Relaxed crystal structures

CaMnNH (P21/m), relaxed in r2SCAN:
{"group": "P2_1/m", "cell": {"a": 3.895, "b": 3.461, "c": 7.91, "beta": 90.78}, "sites": [["Ca", "2e", 0.2456, 0.25, 0.3319], ["Mn", "2e", 0.2641, 0.25, 0.9402], ["N", "2e", 0.7514, 0.25, 0.8855], ["H", "2e", 0.7489, 0.25, 0.4672]]}

CaMgNH (Pmmn), relaxed in r2SCAN:
{"group": "Pmmn", "origin": 2, "cell": {"a": 3.46, "b": 4.077, "c": 7.914}, "sites": [["Ca", "2a", 0.25, 0.25, 0.1663], ["Mg", "2a", 0.25, 0.25, 0.5437], ["N", "2b", 0.25, 0.75, 0.6231], ["H", "2b", 0.25, 0.75, 0.0466]]}

CaMnNCl (Pmmn), relaxed in r2SCAN:
{"group": "Pmmn", "origin": 2, "cell": {"a": 3.426, "b": 3.813, "c": 10.421}, "sites": [["Ca", "2a", 0.25, 0.25, 0.2408], ["Mn", "2a", 0.25, 0.25, 0.5296], ["N", "2b", 0.25, 0.75, 0.597], ["Cl", "2a", 0.25, 0.25, 0.8743]]}

CaMnF4 (I41/a), relaxed in r2SCAN:
{"group": "I4_1/a", "origin": 2, "cell": {"a": 5.334, "c": 10.863}, "sites": [["Ca", "4b", 0, 0.25, 0.625], ["Mn", "4a", 0, 0.25, 0.125], ["F", "16f", 0.2072, 0.9982, 0.226]]}

CaMnSiS4 (Ama2), relaxed in r2SCAN:
{"group": "Ama2", "cell": {"a": 9.963, "b": 9.871, "c": 6.228}, "sites": [["Ca", "4a", 0, 0, 0], ["Mn", "4b", 0.25, 0.3369, 0.0603], ["Si", "4b", 0.25, 0.2228, 0.5057], ["S", "8c", 0.0805, 0.2332, 0.2969], ["S", "4b", 0.25, 0.4051, 0.6927], ["S", "4b", 0.25, 0.0636, 0.7325]]}

CaMnSiS4 (I222), relaxed in r2SCAN:
{"group": "I222", "cell": {"a": 7.31, "b": 7.064, "c": 6.05}, "sites": [["Ca", "2a", 0, 0, 0], ["Mn", "2b", 0.5, 0, 0], ["Si", "2d", 0, 0.5, 0], ["S", "8k", 0.1614, 0.3271, 0.2139]]}

CaMnSiS4 (I-4), relaxed in r2SCAN:
{"group": "I-4", "cell": {"a": 6.419, "c": 7.435}, "sites": [["Ca", "2a", 0, 0, 0], ["Si", "2b", 0, 0, 0.5], ["Mn", "2c", 0, 0.5, 0.25], ["S", "8g", 0.1934, 0.1922, 0.3372]]}

CaMnSiS4 (P21), relaxed in r2SCAN:
{"group": "P2_1", "cell": {"a": 6.774, "b": 6.125, "c": 7.935, "beta": 94.01}, "sites": [["Ca", "2a", 0.7335, 0, 0.84], ["Mn", "2a", 0.8006, -0.0071, 0.3341], ["Si", "2a", 0.2361, 0.0074, 0.7478], ["S", "2a", 0.0824, 0.2431, 0.89], ["S", "2a", 0.438, 0.1929, 0.6153], ["S", "2a", 0.0058, 0.8335, 0.6058], ["S", "2a", 0.394, 0.749, 0.8765]]}

Ca3Mn2P4 (C2/m), relaxed in r2SCAN:
{"group": "C2/m", "cell": {"a": 15.745, "b": 4.065, "c": 6.567, "beta": 118.04}, "sites": [["Ca", "4i", 0.6398, 0, 0.2188], ["Ca", "2d", 0, 0.5, 0.5], ["Mn", "4i", 0.823, 0, 0.1168], ["P", "4i", 0.9868, 0, 0.1551], ["P", "4i", 0.2921, 0, 0.2804]]}

CaMnSiS4 (Cmcm), relaxed in r2SCAN:
{"group": "Cmcm", "cell": {"a": 7.403, "b": 11.208, "c": 7.675}, "sites": [["Ca", "4a", 0, 0, 0], ["Mn", "4c", 0, 0.6442, 0.25], ["Si", "4c", 0, 0.3571, 0.25], ["S", "8f", 0, 0.2493, 0.0252], ["S", "8g", 0.2227, 0.4821, 0.25]]}

CaMnSiS4 (Pmn21), relaxed in r2SCAN:
{"group": "Pmn2_1", "cell": {"a": 7.097, "b": 7.226, "c": 6.928}, "sites": [["Ca", "2a", 0, 0.528, 0.232], ["Mn", "2a", 0, 0.1319, 0.9115], ["Si", "2a", 0, 0.8228, 0.6446], ["S", "2a", 0, 0.1006, 0.5687], ["S", "2a", 0, 0.8032, 0.9482], ["S", "4b", 0.2356, 0.6732, 0.518]]}

CaMnSiS4 (C2/c), relaxed in r2SCAN:
{"group": "C2/c", "cell": {"a": 7.498, "b": 13.197, "c": 7.3, "beta": 119.23}, "sites": [["Ca", "4e", 0, 0.8838, 0.25], ["Mn", "4e", 0, 0.6053, 0.25], ["Si", "4e", 0, 0.3751, 0.25], ["S", "8f", 0.4265, 0.2127, 0.9487], ["S", "8f", 0.2426, 0.0283, 0.5864]]}

CaMnNI (Pmmn), relaxed in r2SCAN:
{"group": "Pmmn", "origin": 2, "cell": {"a": 3.611, "b": 3.907, "c": 12.29}, "sites": [["Ca", "2a", 0.25, 0.25, 0.2854], ["Mn", "2a", 0.25, 0.25, 0.5276], ["N", "2b", 0.25, 0.75, 0.5789], ["I", "2a", 0.25, 0.25, 0.854]]}
